Relaxed structures: P63/mmc NiAs(10-10) on Fm-3m TiC(100)

3 cells of NiAs(10-10) on 6 of TiC(100), with [1-21-3] along [011]; the film is strained by +4.9% and −0.7% in the plane and −1.9% along its normal. The learned potential PET-MAD placed the film on the substrate, for up to three pairs of terminations. DFT then relaxed up to 6 Å on each side of the interface, with the rest of the substrate held and the rest of the film rigid, and the same atoms of each slab alone.

The interface (24 As, 36 C, 24 Ni and 36 Ti atoms), relaxed in r2SCAN+rVV10:
120
Lattice="6.1178 0 0 0 9.1767 0 0 0 38.4" pbc="T T F"
C 3.058 0 7.505
C 6.117 0 7.505
C 3.058 3.059 7.505
C 6.117 3.059 7.505
C 3.058 6.118 7.505
C 6.117 6.118 7.505
Ti 1.528 1.53 7.606
Ti 4.587 1.53 7.606
Ti 1.528 4.589 7.606
Ti 4.587 4.589 7.606
Ti 1.528 7.648 7.606
Ti 4.587 7.648 7.606
Ti 3.058 0.002 9.695
Ti 6.117 0.002 9.695
C 1.528 1.529 9.679
C 4.587 1.529 9.679
Ti 3.058 3.061 9.695
Ti 6.117 3.061 9.695
C 1.528 4.588 9.679
C 4.587 4.588 9.679
Ti 3.058 6.12 9.695
Ti 6.117 6.12 9.695
C 1.528 7.647 9.679
C 4.587 7.647 9.679
C 0 -0.001 11.832
C 3.059 -0.001 11.832
Ti 1.528 1.532 11.84
Ti 4.587 1.532 11.84
C 0 3.058 11.832
C 3.059 3.058 11.832
Ti 1.528 4.591 11.84
Ti 4.587 4.591 11.84
C 0 6.117 11.832
C 3.059 6.117 11.832
Ti 1.528 7.65 11.84
Ti 4.587 7.65 11.84
Ti 3.059 0 13.988
Ti 6.113 0.002 13.99
C 1.531 1.531 14.011
C 4.589 1.53 14.003
Ti 3.059 3.059 13.989
Ti 6.116 3.058 13.993
C 1.527 4.588 14.002
C 4.584 4.585 13.996
Ti 3.054 6.117 13.989
Ti 6.114 6.118 13.984
C 1.525 7.65 14
C 4.583 7.651 14
Ti 1.544 1.531 16.125
Ti 4.594 1.531 16.146
Ti 1.522 4.587 16.133
Ti 4.581 4.588 16.118
C 6.109 6.117 16.129
Ti 1.512 7.647 16.12
Ti 4.577 7.643 16.127
C 0.002 0.004 16.179
C 3.052 0 16.173
C 0.005 3.056 16.183
C 3.053 3.06 16.172
C 3.045 6.117 16.176
Ti 6.09 0.009 18.245
Ti 3.072 3.083 18.242
Ti 3.029 6.117 18.245
Ti 6.085 6.112 18.169
Ti 3.081 9.145 18.228
C 4.626 1.531 18.312
Ti 0.006 3.059 18.253
C 4.562 4.581 18.261
C 4.551 7.639 18.31
C 1.505 7.657 18.32
C 1.551 1.533 18.402
C 1.511 4.594 18.361
Ni 4.563 1.453 20.201
As 4.803 4.733 20.2
As 0.938 7.412 20.22
Ni 4.689 7.392 20.207
As 2.29 1.548 20.265
Ni 1.111 4.913 20.261
Ni 2.945 3.641 21.18
Ni 2.673 8.446 21.25
Ni 0.531 0.827 21.39
As 2.726 6.041 21.936
As 0.691 3.113 21.981
As 4.715 9.049 22.049
As 5.789 6.072 23.052
As 3.797 2.938 23.153
As 1.675 9.131 23.242
Ni 3.732 0.717 24.093
Ni 1.717 2.284 24.09
Ni 5.79 3.791 24.072
Ni 3.763 5.322 24.086
Ni 1.699 6.781 24.054
Ni 5.756 8.293 24.092
As 5.779 1.47 25.066
As 1.7 4.529 25.066
As 3.739 7.588 25.066
As 2.72 1.468 26.129
As 4.759 4.527 26.129
As 0.681 7.586 26.129
Ni 0.687 0.701 27.107
Ni 4.753 2.24 27.109
Ni 2.726 3.76 27.107
Ni 0.674 5.299 27.109
Ni 4.765 6.818 27.107
Ni 2.713 8.358 27.109
As 0.68 3 28.021
As 2.72 6.059 28.021
As 4.759 9.118 28.021
As 3.737 2.994 29.274
As 5.776 6.053 29.274
As 1.698 9.112 29.274
Ni 3.8 0.709 29.991
Ni 1.637 2.22 29.986
Ni 5.839 3.768 29.991
Ni 3.677 5.279 29.986
Ni 1.761 6.827 29.991
Ni 5.716 8.338 29.986
As 5.779 1.463 31.012
As 1.7 4.522 31.012
As 3.74 7.581 31.012

The strained slab of P63/mmc NiAs(10-10) alone (24 As and 24 Ni atoms), relaxed in r2SCAN+rVV10:
48
Lattice="6.1178 0 0 0 9.1767 0 0 0 24" pbc="T T F"
As 2.688 1.476 6.578
As 4.727 4.535 6.578
As 0.649 7.594 6.578
Ni 0.703 0.721 7.602
Ni 4.673 2.229 7.604
Ni 2.742 3.78 7.602
Ni 0.594 5.288 7.604
Ni 4.781 6.839 7.602
Ni 2.633 8.347 7.604
As 0.648 3.005 8.32
As 2.688 6.064 8.32
As 4.727 9.123 8.32
As 3.708 3.007 9.575
As 5.747 6.066 9.575
As 1.668 9.125 9.575
Ni 3.715 0.703 10.502
Ni 1.662 2.252 10.502
Ni 5.754 3.762 10.502
Ni 3.701 5.311 10.502
Ni 1.676 6.821 10.502
Ni 5.74 8.37 10.502
As 5.747 1.479 11.468
As 1.668 4.537 11.468
As 3.708 7.596 11.468
As 2.688 1.477 12.53
As 4.728 4.536 12.53
As 0.649 7.595 12.53
Ni 0.655 0.709 13.508
Ni 4.721 2.249 13.51
Ni 2.694 3.768 13.508
Ni 0.643 5.308 13.51
Ni 4.734 6.827 13.508
Ni 2.682 8.367 13.51
As 0.649 3.009 14.422
As 2.688 6.068 14.422
As 4.727 9.126 14.422
As 3.705 3.003 15.675
As 5.744 6.062 15.675
As 1.666 9.121 15.675
Ni 3.768 0.718 16.392
Ni 1.606 2.229 16.388
Ni 5.808 3.776 16.392
Ni 3.645 5.288 16.388
Ni 1.729 6.835 16.392
Ni 5.684 8.347 16.388
As 5.747 1.472 17.413
As 1.669 4.531 17.413
As 3.708 7.59 17.413
